Relaxed structures from a DFT study of an adlayer of NH3 on Si-terminated NbSi2(10-12)

They can include metastable forms and reference structures, such as a clean host or a free molecule. Learned potentials proposed many of the starting structures, and made any amorphous part.

A slab (H18N6Nb27Si60), relaxed in rev-vdW-DF2 with the first 45 atoms held:
111
Lattice="14.3393 0 0 -4.658 10.7008 0 0 0 22.5" pbc="T T F"
Si 10.837 1.617 6
Si 6.56 2.243 6.037
Si -0.275 5.184 6
Si 9.787 5.81 6.037
Si 2.952 8.751 6
Si -1.325 9.377 6.037
Si 13.782 0.504 6.487
Si 2.67 4.071 6.487
Si 5.897 7.638 6.487
Nb 8.364 0.541 6.881
Si 4.105 1.081 6.863
Nb 11.592 4.108 6.881
Si 7.332 4.648 6.863
Nb 0.479 7.674 6.881
Si 10.559 8.215 6.863
Nb 0.284 2.986 7.313
Nb 3.511 6.553 7.313
Nb 6.738 10.12 7.313
Nb 1.702 0.082 7.744
Nb 4.929 3.648 7.744
Nb 8.156 7.215 7.744
Si 9.119 3.031 7.763
Si -1.993 6.598 7.763
Si 1.234 10.165 7.763
Si 12.238 1.901 8.138
Si 1.126 5.468 8.138
Si 4.353 9.035 8.138
Si 6.803 2.023 8.588
Si 2.526 2.649 8.626
Si 10.03 5.59 8.588
Si 5.753 6.216 8.626
Si -1.082 9.157 8.588
Si 8.981 9.783 8.626
Si 9.748 0.911 9.076
Si -1.364 4.478 9.076
Si 1.863 8.045 9.076
Nb 4.331 0.947 9.47
Si 0.071 1.487 9.451
Nb 7.558 4.514 9.47
Si 3.298 5.054 9.451
Nb 10.785 8.081 9.47
Si 6.525 8.621 9.451
Nb 10.589 3.393 9.901
Nb -0.523 6.96 9.901
Nb 2.704 10.526 9.901
Si 5.078 3.413 10.343
Nb 0.888 4.055 10.318
Si 8.314 6.983 10.338
Si -2.791 10.555 10.343
Nb 12.02 0.525 10.446
Nb 4.123 7.673 10.446
Si 8.148 2.303 10.721
Si 11.426 5.872 10.743
Si 0.264 9.439 10.733
Si 5.989 5.92 11.106
Si 9.246 9.497 11.112
Si 2.706 2.368 11.162
Si 12.88 3.162 11.196
Si 1.722 6.675 11.245
Si 5.002 10.293 11.215
Si 5.697 1.328 11.728
Si 8.96 4.872 11.69
Si -2.168 8.45 11.703
Nb 0.309 1.343 11.993
Nb 3.489 4.902 12.006
Nb 6.755 8.449 11.985
Si 10.267 1.935 12.06
Si 2.358 9.044 12.096
Si -0.643 5.461 12.164
Nb 3.305 0.209 12.543
Nb 6.53 3.765 12.529
Nb 9.738 7.33 12.534
Nb 7.97 0.879 12.92
Nb 11.209 4.423 12.924
Si 1.237 3.631 12.986
Nb 0.058 8.011 12.97
Si 4.04 2.683 13.12
Si 12.366 1.896 13.183
Si 7.313 6.208 13.165
Si 4.887 6.749 13.175
Si 4.459 9.032 13.189
Si -3.771 9.79 13.192
Si 8.132 10.301 13.176
Si -2.235 6.85 13.514
Si 8.89 3.356 13.58
Si 1.554 5.927 13.584
Si 1.018 10.489 13.6
N 6.09 3.728 14.943
N 2.817 0.475 14.964
H 10.004 0.683 14.979
H 2.125 1.232 15.013
H -1.162 4.246 15.038
N 9.379 7.332 14.964
N 8.98 0.684 15.098
N 12.151 4.231 15.132
H 5.254 4.287 15.151
H 8.561 7.91 15.19
H 5.93 2.769 15.272
H 9.213 6.381 15.316
H 6.892 4.123 15.448
H 10.203 7.725 15.435
N 0.207 8.145 15.393
H -2.261 10.349 15.41
H 3.654 0.766 15.483
H 11.897 3.348 15.586
H 4.064 10.511 15.568
H 8.743 1.473 15.708
H 11.882 5.009 15.743
H 1.139 8.458 15.69
H 0.059 7.202 15.769
H -0.488 8.771 15.81

A slab (H18N6Nb27Si60), relaxed in rev-vdW-DF2 with the first 45 atoms held:
111
Lattice="14.3393 0 0 -4.658 10.7008 0 0 0 22.5" pbc="T T F"
Si 10.837 1.617 6
Si 6.56 2.243 6.037
Si -0.275 5.184 6
Si 9.787 5.81 6.037
Si 2.952 8.751 6
Si -1.325 9.377 6.037
Si 13.782 0.504 6.487
Si 2.67 4.071 6.487
Si 5.897 7.638 6.487
Nb 8.364 0.541 6.881
Si 4.105 1.081 6.863
Nb 11.592 4.108 6.881
Si 7.332 4.648 6.863
Nb 0.479 7.674 6.881
Si 10.559 8.215 6.863
Nb 0.284 2.986 7.313
Nb 3.511 6.553 7.313
Nb 6.738 10.12 7.313
Nb 1.702 0.082 7.744
Nb 4.929 3.648 7.744
Nb 8.156 7.215 7.744
Si 9.119 3.031 7.763
Si -1.993 6.598 7.763
Si 1.234 10.165 7.763
Si 12.238 1.901 8.138
Si 1.126 5.468 8.138
Si 4.353 9.035 8.138
Si 6.803 2.023 8.588
Si 2.526 2.649 8.626
Si 10.03 5.59 8.588
Si 5.753 6.216 8.626
Si -1.082 9.157 8.588
Si 8.981 9.783 8.626
Si 9.748 0.911 9.076
Si -1.364 4.478 9.076
Si 1.863 8.045 9.076
Nb 4.331 0.947 9.47
Si 0.071 1.487 9.451
Nb 7.558 4.514 9.47
Si 3.298 5.054 9.451
Nb 10.785 8.081 9.47
Si 6.525 8.621 9.451
Nb 10.589 3.393 9.901
Nb -0.523 6.96 9.901
Nb 2.704 10.526 9.901
Nb 12.003 0.492 10.328
Si 5.092 3.416 10.343
Si 8.323 6.993 10.349
Nb 0.908 4.099 10.439
Nb 4.134 7.66 10.442
Si -2.803 10.529 10.351
Si 8.201 2.301 10.74
Si 11.378 5.881 10.71
Si 0.257 9.434 10.723
Si 2.766 2.345 11.107
Si 6.013 5.928 11.112
Si 12.854 3.093 11.192
Si 1.776 6.721 11.214
Si 9.166 9.507 11.197
Si 4.982 10.286 11.182
Si 5.736 1.304 11.696
Si 8.931 4.879 11.697
Si -2.226 8.442 11.817
Nb 0.256 1.336 12.023
Nb 3.529 4.879 11.99
Nb 6.761 8.487 12.001
Si 10.433 1.879 12.142
Si -0.845 5.456 12.052
Si 2.379 9.057 12.07
Nb 3.306 0.188 12.522
Nb 6.524 3.762 12.545
Nb 9.766 7.307 12.548
Nb 11.182 4.411 12.849
Nb 7.989 0.864 12.923
Nb 0.072 8.002 12.916
Si 12.256 0.18 12.98
Si 4.086 2.634 13.167
Si 1.655 3.192 13.162
Si 1.232 5.476 13.202
Si 7.329 6.24 13.171
Si 4.888 6.744 13.175
Si 4.482 9.04 13.185
Si -3.885 9.805 13.193
Si 8.932 3.309 13.543
Si 12.703 2.467 13.628
Si -2.16 6.742 13.642
Si 1.017 10.478 13.578
N 2.917 0.127 14.94
H 9.945 0.637 15.016
N 6.169 3.763 14.969
N 9.432 7.275 14.983
H 2.036 7.763 15.045
N 8.921 0.678 15.132
N 1.011 7.809 15.127
H 2.124 0.739 15.16
H 5.358 4.354 15.188
H 8.615 7.85 15.214
H 5.985 2.814 15.314
H 9.273 6.318 15.321
H -1.962 9.877 15.26
H 3.752 0.464 15.435
H 6.994 4.142 15.448
H 10.254 7.658 15.465
H -0.458 1.189 15.64
N -0.838 2.143 15.585
H 0.691 6.954 15.592
H 3.967 10.52 15.606
H 8.707 1.483 15.729
H -0.071 2.818 15.69
H 0.785 8.615 15.719
H 12.809 2.297 16.325

A slab (H21N7Nb27Si60), relaxed in rev-vdW-DF2 with the first 45 atoms held:
115
Lattice="14.3393 0 0 -4.658 10.7008 0 0 0 22.5" pbc="T T F"
Si 10.837 1.617 6
Si 6.56 2.243 6.037
Si -0.275 5.184 6
Si 9.787 5.81 6.037
Si 2.952 8.751 6
Si -1.325 9.377 6.037
Si 13.782 0.504 6.487
Si 2.67 4.071 6.487
Si 5.897 7.638 6.487
Nb 8.364 0.541 6.881
Si 4.105 1.081 6.863
Nb 11.592 4.108 6.881
Si 7.332 4.648 6.863
Nb 0.479 7.674 6.881
Si 10.559 8.215 6.863
Nb 0.284 2.986 7.313
Nb 3.511 6.553 7.313
Nb 6.738 10.12 7.313
Nb 1.702 0.082 7.744
Nb 4.929 3.648 7.744
Nb 8.156 7.215 7.744
Si 9.119 3.031 7.763
Si -1.993 6.598 7.763
Si 1.234 10.165 7.763
Si 12.238 1.901 8.138
Si 1.126 5.468 8.138
Si 4.353 9.035 8.138
Si 6.803 2.023 8.588
Si 2.526 2.649 8.626
Si 10.03 5.59 8.588
Si 5.753 6.216 8.626
Si -1.082 9.157 8.588
Si 8.981 9.783 8.626
Si 9.748 0.911 9.076
Si -1.364 4.478 9.076
Si 1.863 8.045 9.076
Nb 4.331 0.947 9.47
Si 0.071 1.487 9.451
Nb 7.558 4.514 9.47
Si 3.298 5.054 9.451
Nb 10.785 8.081 9.47
Si 6.525 8.621 9.451
Nb 10.589 3.393 9.901
Nb -0.523 6.96 9.901
Nb 2.704 10.526 9.901
Si 5.09 3.419 10.341
Nb 0.892 4.055 10.315
Si 8.315 6.986 10.339
Nb 4.105 7.633 10.314
Si -2.789 10.56 10.339
Nb 12.011 0.537 10.444
Si 8.159 2.307 10.729
Si 11.43 5.874 10.741
Si 0.318 9.441 10.751
Si 9.237 9.499 11.105
Si 2.718 2.385 11.182
Si 12.877 3.155 11.186
Si 5.913 5.941 11.157
Si 1.71 6.667 11.21
Si 4.947 10.244 11.245
Si 5.705 1.34 11.726
Si 8.954 4.896 11.718
Si -2.149 8.454 11.693
Nb 0.318 1.352 11.988
Nb 3.507 4.941 12.006
Nb 6.72 8.483 11.999
Si 10.261 1.916 12.104
Si -0.625 5.454 12.173
Si 2.583 9.023 12.213
Nb 3.304 0.213 12.529
Nb 6.551 3.792 12.523
Nb 9.755 7.343 12.533
Nb 11.23 4.428 12.917
Nb 7.954 0.894 12.963
Si 1.21 3.674 12.97
Si 4.431 7.246 12.956
Nb 0.094 8.001 12.965
Si 4.092 2.698 13.127
Si 7.289 6.261 13.085
Si 8.129 10.334 13.148
Si 12.38 1.928 13.201
Si -3.778 9.789 13.184
Si -2.201 6.858 13.501
Si 1.015 10.438 13.531
Si 8.917 3.366 13.599
Si 1.637 5.986 13.567
Si 4.797 9.531 13.589
N 2.841 0.463 14.949
N 6.013 4.037 14.926
N 9.396 7.128 14.937
H 2.154 1.225 15.005
H 5.317 4.792 14.963
H -1.204 4.267 15.095
N 12.107 4.261 15.158
H 9.258 6.134 15.158
N 8.1 1.023 15.391
H 5.579 3.211 15.358
H 10.263 7.428 15.399
H 8.614 7.668 15.361
N 0.216 8.142 15.393
H -2.235 10.342 15.404
H 3.687 0.753 15.455
H 6.836 4.324 15.468
H 11.826 3.381 15.601
H 6.494 8.82 15.634
H 9.033 1.328 15.693
H 1.154 8.427 15.7
H 7.937 0.083 15.768
H 7.41 1.66 15.801
H 11.827 5.041 15.761
H 0.028 7.21 15.777
H -0.462 8.798 15.795
N 7.244 8.826 16.339
H 7.597 9.788 16.349
H 6.805 8.658 17.247

A slab (H21N7Nb27Si60), relaxed in rev-vdW-DF2 with the first 45 atoms held:
115
Lattice="14.3393 0 0 -4.658 10.7008 0 0 0 22.5" pbc="T T F"
Si 10.837 1.617 6
Si 6.56 2.243 6.037
Si -0.275 5.184 6
Si 9.787 5.81 6.037
Si 2.952 8.751 6
Si -1.325 9.377 6.037
Si 13.782 0.504 6.487
Si 2.67 4.071 6.487
Si 5.897 7.638 6.487
Nb 8.364 0.541 6.881
Si 4.105 1.081 6.863
Nb 11.592 4.108 6.881
Si 7.332 4.648 6.863
Nb 0.479 7.674 6.881
Si 10.559 8.215 6.863
Nb 0.284 2.986 7.313
Nb 3.511 6.553 7.313
Nb 6.738 10.12 7.313
Nb 1.702 0.082 7.744
Nb 4.929 3.648 7.744
Nb 8.156 7.215 7.744
Si 9.119 3.031 7.763
Si -1.993 6.598 7.763
Si 1.234 10.165 7.763
Si 12.238 1.901 8.138
Si 1.126 5.468 8.138
Si 4.353 9.035 8.138
Si 6.803 2.023 8.588
Si 2.526 2.649 8.626
Si 10.03 5.59 8.588
Si 5.753 6.216 8.626
Si -1.082 9.157 8.588
Si 8.981 9.783 8.626
Si 9.748 0.911 9.076
Si -1.364 4.478 9.076
Si 1.863 8.045 9.076
Nb 4.331 0.947 9.47
Si 0.071 1.487 9.451
Nb 7.558 4.514 9.47
Si 3.298 5.054 9.451
Nb 10.785 8.081 9.47
Si 6.525 8.621 9.451
Nb 10.589 3.393 9.901
Nb -0.523 6.96 9.901
Nb 2.704 10.526 9.901
Si 5.065 3.411 10.292
Nb 0.902 4.064 10.33
Si 8.329 7.005 10.336
Nb 4.106 7.636 10.305
Si -2.78 10.578 10.343
Nb 12.012 0.545 10.443
Si 8.186 2.281 10.701
Si 11.44 5.872 10.741
Si 0.316 9.437 10.753
Si 9.243 9.512 11.11
Si 12.866 3.153 11.177
Si 5.899 5.982 11.18
Si 1.717 6.646 11.151
Si 4.953 10.243 11.237
Si 2.743 2.432 11.293
Si 5.712 1.315 11.698
Si 9.015 4.873 11.67
Si -2.131 8.463 11.702
Nb 0.324 1.37 11.995
Nb 3.547 4.953 12.01
Nb 6.724 8.491 12.009
Si 10.254 1.942 12.132
Si -0.646 5.437 12.184
Si 2.594 9.036 12.228
Nb 6.594 3.766 12.322
Nb 3.317 0.235 12.538
Nb 9.758 7.345 12.524
Nb 11.225 4.428 12.917
Si 4.349 7.355 12.924
Nb 7.95 0.907 12.956
Si 1.147 3.802 12.979
Nb 0.128 7.985 12.956
Si 7.354 6.223 13.076
Si 12.385 1.944 13.211
Si 4.324 2.73 13.194
Si -3.759 9.811 13.176
Si 8.121 10.348 13.152
Si -2.2 6.849 13.501
Si 1.014 10.426 13.533
Si 8.829 3.437 13.614
Si 1.837 6.147 13.581
Si 4.895 9.654 13.616
H 5.719 5.585 14.834
N 2.79 0.654 14.916
H 2.146 1.455 14.868
N 6.647 6 15.026
N 9.43 7.388 14.964
H -1.31 4.197 15.145
N 12.004 4.265 15.192
H 8.634 7.994 15.197
H 3.627 0.939 15.439
N 7.918 1.133 15.365
H 3.21 4.788 15.379
H 9.308 6.454 15.371
H 10.279 7.806 15.363
N -0.014 8.208 15.376
H -2.366 10.601 15.411
H 7.206 5.298 15.531
H 7.145 1.756 15.622
H 11.652 3.417 15.646
N 2.594 5.586 15.596
H 6.522 6.862 15.578
H -0.845 8.768 15.595
H 8.789 1.518 15.749
H 7.754 0.211 15.784
H 11.767 5.082 15.766
H -0.154 7.288 15.808
H 0.804 8.67 15.796
H 3.15 6.343 16.007
H 1.879 5.281 16.265

A slab (H21N7Nb27Si60), relaxed in rev-vdW-DF2 with the first 45 atoms held:
115
Lattice="14.3393 0 0 -4.658 10.7008 0 0 0 22.5" pbc="T T F"
Si 10.837 1.617 6
Si 6.56 2.243 6.037
Si -0.275 5.184 6
Si 9.787 5.81 6.037
Si 2.952 8.751 6
Si -1.325 9.377 6.037
Si 13.782 0.504 6.487
Si 2.67 4.071 6.487
Si 5.897 7.638 6.487
Nb 8.364 0.541 6.881
Si 4.105 1.081 6.863
Nb 11.592 4.108 6.881
Si 7.332 4.648 6.863
Nb 0.479 7.674 6.881
Si 10.559 8.215 6.863
Nb 0.284 2.986 7.313
Nb 3.511 6.553 7.313
Nb 6.738 10.12 7.313
Nb 1.702 0.082 7.744
Nb 4.929 3.648 7.744
Nb 8.156 7.215 7.744
Si 9.119 3.031 7.763
Si -1.993 6.598 7.763
Si 1.234 10.165 7.763
Si 12.238 1.901 8.138
Si 1.126 5.468 8.138
Si 4.353 9.035 8.138
Si 6.803 2.023 8.588
Si 2.526 2.649 8.626
Si 10.03 5.59 8.588
Si 5.753 6.216 8.626
Si -1.082 9.157 8.588
Si 8.981 9.783 8.626
Si 9.748 0.911 9.076
Si -1.364 4.478 9.076
Si 1.863 8.045 9.076
Nb 4.331 0.947 9.47
Si 0.071 1.487 9.451
Nb 7.558 4.514 9.47
Si 3.298 5.054 9.451
Nb 10.785 8.081 9.47
Si 6.525 8.621 9.451
Nb 10.589 3.393 9.901
Nb -0.523 6.96 9.901
Nb 2.704 10.526 9.901
Si 5.069 3.417 10.294
Nb 0.902 4.067 10.341
Si 8.312 7.003 10.311
Nb 4.108 7.638 10.318
Si -2.78 10.583 10.336
Nb 12.003 0.549 10.413
Si 8.181 2.286 10.702
Si 11.452 5.859 10.717
Si 0.328 9.437 10.761
Si 9.227 9.545 11.097
Si 12.867 3.139 11.186
Si 5.924 6.009 11.221
Si 1.717 6.652 11.16
Si 4.959 10.237 11.239
Si 2.731 2.428 11.296
Si 5.716 1.321 11.701
Si 9.003 4.881 11.663
Si -2.106 8.465 11.67
Nb 0.311 1.339 12.019
Nb 3.553 4.957 12.016
Nb 6.765 8.519 12.001
Si 10.252 1.941 12.11
Si -0.673 5.448 12.182
Si 2.599 9.03 12.239
Nb 6.593 3.784 12.33
Nb 9.794 7.354 12.392
Nb 3.32 0.228 12.528
Nb 11.208 4.447 12.912
Si 4.38 7.357 12.948
Nb 7.952 0.906 12.957
Si 1.14 3.789 12.99
Nb 0.118 7.976 12.972
Si 7.451 6.258 13.114
Si 12.354 1.902 13.178
Si 4.316 2.728 13.192
Si -3.738 9.745 13.157
Si 8.175 10.27 13.311
Si -2.271 6.904 13.515
Si 1.014 10.421 13.531
Si 8.834 3.418 13.601
Si 1.802 6.102 13.586
Si 4.94 9.665 13.625
N 2.797 0.623 14.912
H 2.145 1.418 14.867
H -1.309 4.289 15.136
H 6.055 5.519 15.097
N 6.96 6.015 15.085
N 12.002 4.297 15.162
H 3.268 4.83 15.348
H 3.635 0.914 15.431
N 7.894 1.129 15.364
N 0.018 8.194 15.386
N 8.142 10.163 15.438
H -2.342 10.558 15.402
H 7.673 5.392 15.495
H 7.092 1.719 15.611
H 11.684 3.426 15.597
N 2.658 5.632 15.569
H 6.882 6.896 15.615
H -0.804 8.756 15.63
H 11.691 5.094 15.728
H 8.667 9.336 15.742
H 7.151 10.082 15.702
H 7.763 0.201 15.782
H 8.744 1.554 15.756
H -0.106 7.273 15.819
H 0.848 8.654 15.783
H 13.201 0.307 15.859
H 3.239 6.421 15.875
H 2.007 5.366 16.315
